Relaxed crystal structures

Ba8Bi4H2O (I4/mmm), relaxed in r2SCAN+rVV10:
{"group": "I4/mmm", "cell": {"a": 5.225, "c": 38.234}, "sites": [["Ba", "4c", 0, 0.5, 0], ["Ba", "4d", 0, 0.5, 0.25], ["Ba", "4e", 0, 0, 0.084], ["Ba", "4e", 0, 0, 0.3403], ["Bi", "4e", 0, 0, 0.1795], ["Bi", "4e", 0, 0, 0.4328], ["O", "2a", 0, 0, 0], ["H", "4e", 0, 0, 0.2709]]}

Ba4O(IO6)(OH) (Amm2), relaxed in r2SCAN+rVV10:
{"group": "Amm2", "cell": {"a": 5.848, "b": 5.743, "c": 13.658}, "sites": [["Ba", "2b", 0.5, 0, 0.1472], ["Ba", "2b", 0.5, 0, 0.8666], ["Ba", "2a", 0, 0, 0.3669], ["Ba", "2a", 0, 0, 0.651], ["I", "2a", 0, 0, 0.007], ["O", "2a", 0, 0, 0.1504], ["O", "2a", 0, 0, 0.8645], ["O", "8f", 0.2227, 0.232, 0.0073], ["O", "2b", 0.5, 0, 0.6932], ["O", "2b", 0.5, 0, 0.3417], ["H", "2b", 0.5, 0, 0.4127]]}

Ba4(Se2)(SeH)2F4 (I4/mmm), relaxed in r2SCAN+rVV10:
{"group": "I4/mmm", "cell": {"a": 4.414, "c": 32.694}, "sites": [["Ba", "4e", 0, 0, 0.4243], ["Ba", "4e", 0, 0, 0.1694], ["F", "8g", 0, 0.5, 0.1221], ["Se", "4e", 0, 0, 0.0363], ["Se", "4e", 0, 0, 0.2901], ["H", "4e", 0, 0, 0.335]]}

Ba4(Se2)(HF2)2F4 (P-1), relaxed in r2SCAN+rVV10:
{"group": "P-1", "cell": {"a": 4.446, "b": 4.44, "c": 15.432, "alpha": 94.66, "beta": 91.45, "gamma": 90.69}, "sites": [["Ba", "2i", 0.6347, 0.6623, 0.1427], ["Ba", "2i", 0.139, 0.2026, 0.3358], ["Se", "2i", 0.1205, 0.1326, 0.0612], ["F", "2i", 0.137, 0.672, 0.239], ["F", "2i", 0.6262, 0.1835, 0.2391], ["F", "2i", 0.158, 0.7291, 0.4315], ["F", "2i", 0.3573, 0.7717, 0.5688], ["H", "2i", 0.2674, 0.7503, 0.4994]]}

Ba4(Se2)(HF2)2F4 (I4/mmm), relaxed in r2SCAN+rVV10:
{"group": "I4/mmm", "cell": {"a": 4.417, "c": 32.401}, "sites": [["Ba", "4e", 0, 0, 0.4235], ["Ba", "4e", 0, 0, 0.1694], ["F", "8g", 0, 0.5, 0.123], ["F", "8g", 0, 0.5, 0.215], ["Se", "4e", 0, 0, 0.0366], ["H", "4d", 0, 0.5, 0.25]]}

Ba5HTe2F7 (P1), relaxed in r2SCAN+rVV10:
{"group": "P1", "cell": {"a": 4.469, "b": 4.469, "c": 17.27, "alpha": 86.61, "beta": 86.61, "gamma": 90.59}, "sites": [["Ba", "1a", 0.601, 0.601, 0.1565], ["Ba", "1a", 0.0492, 0.0492, 0.3279], ["Ba", "1a", 0.507, 0.5072, 0.5062], ["Ba", "1a", 0.9659, 0.9662, 0.6805], ["Ba", "1a", 0.4139, 0.4142, 0.8523], ["Te", "1a", 0.1224, 0.1223, 0.0675], ["Te", "1a", 0.8926, 0.8929, 0.9413], ["F", "1a", 0.0763, 0.5665, 0.2419], ["F", "1a", 0.5663, 0.0764, 0.2419], ["F", "1a", 0.0273, 0.5279, 0.4171], ["H", "1a", 0.5276, 0.0276, 0.4171], ["F", "1a", 0.9871, 0.487, 0.5931], ["F", "1a", 0.4867, 0.9874, 0.5931], ["F", "1a", 0.9386, 0.4489, 0.7669], ["F", "1a", 0.4486, 0.9388, 0.7669]]}

Ba5PHF8 (P4mm), relaxed in r2SCAN+rVV10:
{"group": "P4mm", "cell": {"a": 4.316, "c": 15.937}, "sites": [["Ba", "1b", 0.5, 0.5, 0.11], ["Ba", "1a", 0, 0, 0.3036], ["Ba", "1b", 0.5, 0.5, 0.4988], ["Ba", "1a", 0, 0, 0.694], ["Ba", "1b", 0.5, 0.5, 0.8869], ["F", "2c", 0.5, 0, 0.2064], ["F", "2c", 0.5, 0, 0.401], ["F", "2c", 0.5, 0, 0.5961], ["F", "2c", 0.5, 0, 0.7907], ["P", "1a", 0, 0, 0.995], ["H", "1a", 0, 0, 0.0854]]}

Ba5(Se3)(HF2)2F6 (P1), relaxed in r2SCAN+rVV10:
{"group": "P1", "cell": {"a": 4.371, "b": 4.462, "c": 20.168, "alpha": 88.27, "beta": 90.04, "gamma": 89.96}, "sites": [["Ba", "1a", 0.5417, 0.5705, 0.153], ["Ba", "1a", 1.0567, 0.0401, 0.3014], ["Ba", "1a", 0.5579, 0.5184, 0.4519], ["Ba", "1a", 0.0551, 0.7936, 0.7036], ["Ba", "1a", 0.541, 0.2625, 0.8516], ["Se", "1a", 0.3591, 0.9166, 0.0023], ["Se", "1a", 0.0414, 0.0841, 0.0885], ["Se", "1a", 1.0411, 0.7491, 0.9161], ["F", "1a", 0.0475, 0.548, 0.228], ["F", "1a", 0.5591, 0.0562, 0.2256], ["F", "1a", 1.0581, 0.5298, 0.3762], ["F", "1a", 0.5578, 0.0289, 0.3774], ["F", "1a", 0.5563, 1.0127, 0.5247], ["F", "1a", 1.0582, 0.4981, 0.5259], ["F", "1a", 0.5555, 0.8155, 0.6297], ["F", "1a", 0.0583, 0.2997, 0.6308], ["F", "1a", 0.558, 0.7764, 0.7792], ["F", "1a", 1.0464, 0.2852, 0.7766], ["H", "1a", 0.5556, 0.9251, 0.5771], ["H", "1a", 1.0586, 0.3881, 0.5784]]}

Ba5(S3)(HF2)2F6 (P1), relaxed in r2SCAN+rVV10:
{"group": "P1", "cell": {"a": 4.366, "b": 4.422, "c": 19.619, "alpha": 89.28, "beta": 90.01, "gamma": 90}, "sites": [["Ba", "1a", 0.5417, 0.5705, 0.1331], ["Ba", "1a", 0.0578, 0.0502, 0.2867], ["Ba", "1a", 0.5589, 0.5397, 0.4422], ["Ba", "1a", 0.0572, 0.8309, 0.7016], ["Ba", "1a", 0.5417, 0.31, 0.8549], ["S", "1a", 0.3091, 0.9404, -0.006], ["S", "1a", 0.0446, 0.0755, 0.0758], ["S", "1a", 0.0445, 0.805, 0.9123], ["F", "1a", 0.0478, 0.5524, 0.2108], ["F", "1a", 0.5606, 0.0614, 0.2086], ["F", "1a", 0.059, 0.5456, 0.3643], ["F", "1a", 0.5586, 0.0446, 0.365], ["F", "1a", 0.5586, 0.0395, 0.5176], ["F", "1a", 0.059, 0.5239, 0.5185], ["F", "1a", 0.5578, 0.8486, 0.6254], ["F", "1a", 0.0592, 0.3315, 0.6262], ["F", "1a", 0.5602, 0.8186, 0.7795], ["F", "1a", 0.0477, 0.3282, 0.7772], ["H", "1a", 0.5582, 0.9545, 0.5717], ["H", "1a", 0.0592, 0.4172, 0.5721]]}

Ba6(S3)(SH)2SF6 (P1), relaxed in r2SCAN+rVV10:
{"group": "P1", "cell": {"a": 4.281, "b": 4.308, "c": 23.148, "alpha": 85.66, "beta": 89.62, "gamma": 89.87}, "sites": [["Ba", "1a", 0.5, 0.6062, 0.1206], ["Ba", "1a", 0.0067, 0.0423, 0.2523], ["Ba", "1a", -0.0039, -0.0138, 0.4067], ["Ba", "1a", 0.4945, 0.4394, 0.5427], ["Ba", "1a", 0.021, 0.9645, 0.7423], ["Ba", "1a", 0.5067, 0.4065, 0.8791], ["S", "1a", 0.2759, 0.0057, -0.0002], ["S", "1a", 0.0039, 0.1311, 0.0686], ["S", "1a", 0.0083, 0.8829, 0.931], ["S", "1a", 0.5032, 0.5171, 0.3295], ["S", "1a", -0.0106, 0.9108, 0.5914], ["S", "1a", 0.5248, 0.4921, 0.6937], ["F", "1a", 0.0026, 0.5668, 0.1873], ["F", "1a", 0.5119, 0.0749, 0.1861], ["F", "1a", -0.0041, 0.4592, 0.4733], ["F", "1a", 0.4943, -0.036, 0.4734], ["F", "1a", 0.0147, 0.442, 0.8113], ["F", "1a", 0.5226, 0.9386, 0.8123], ["H", "1a", 0.0097, -0.0007, 0.5347], ["H", "1a", 0.5106, 0.4095, 0.7508]]}

Ba4PdH2F6 (I4/mmm), relaxed in r2SCAN:
{"group": "I4/mmm", "cell": {"a": 4.259, "c": 27.568}, "sites": [["Ba", "4e", 0, 0, 0.4214], ["Ba", "4e", 0, 0, 0.1923], ["F", "8g", 0, 0.5, 0.1352], ["F", "4d", 0, 0.5, 0.25], ["Pd", "2a", 0, 0, 0], ["H", "4e", 0, 0, 0.0602]]}

Ba4PdH2F6 (I4/mmm), relaxed in r2SCAN+rVV10:
{"group": "I4/mmm", "cell": {"a": 4.231, "c": 27.373}, "sites": [["Ba", "4e", 0, 0, 0.4222], ["Ba", "4e", 0, 0, 0.192], ["F", "8g", 0, 0.5, 0.1347], ["F", "4d", 0, 0.5, 0.25], ["Pd", "2a", 0, 0, 0], ["H", "4e", 0, 0, 0.0606]]}

Ba5(Se3)(HF2)2F6 (P1), relaxed in r2SCAN+rVV10:
{"group": "P1", "cell": {"a": 4.38, "b": 4.502, "c": 18.546, "alpha": 88.72, "beta": 89.94, "gamma": 90.03}, "sites": [["Ba", "1a", 0.5417, 0.6407, 0.1579], ["Ba", "1a", 0.0566, 0.1175, 0.3184], ["Ba", "1a", 0.5569, 0.6334, 0.4773], ["Ba", "1a", 0.057, 0.8304, 0.6762], ["Ba", "1a", 0.5427, 0.3355, 0.8318], ["Se", "1a", 0.3591, 0.9872, -0.0053], ["Se", "1a", 0.0416, 0.1513, 0.089], ["Se", "1a", 0.0387, 0.8239, 0.9009], ["F", "1a", 0.0469, 0.6207, 0.2388], ["F", "1a", 0.5598, 0.1285, 0.2366], ["F", "1a", 0.0577, 0.6029, 0.3965], ["F", "1a", 0.5572, 0.1278, 0.4006], ["F", "1a", 0.0574, 0.0139, 0.4996], ["F", "1a", 0.0557, 0.4464, 0.5615], ["F", "1a", 0.5539, 0.4463, 0.6542], ["F", "1a", 0.5578, 1.0151, 0.5919], ["F", "1a", 0.562, 0.8547, 0.7566], ["F", "1a", 0.0496, 0.3379, 0.7508], ["H", "1a", 0.0564, 0.2085, 0.5295], ["H", "1a", 0.556, 0.2528, 0.6239]]}
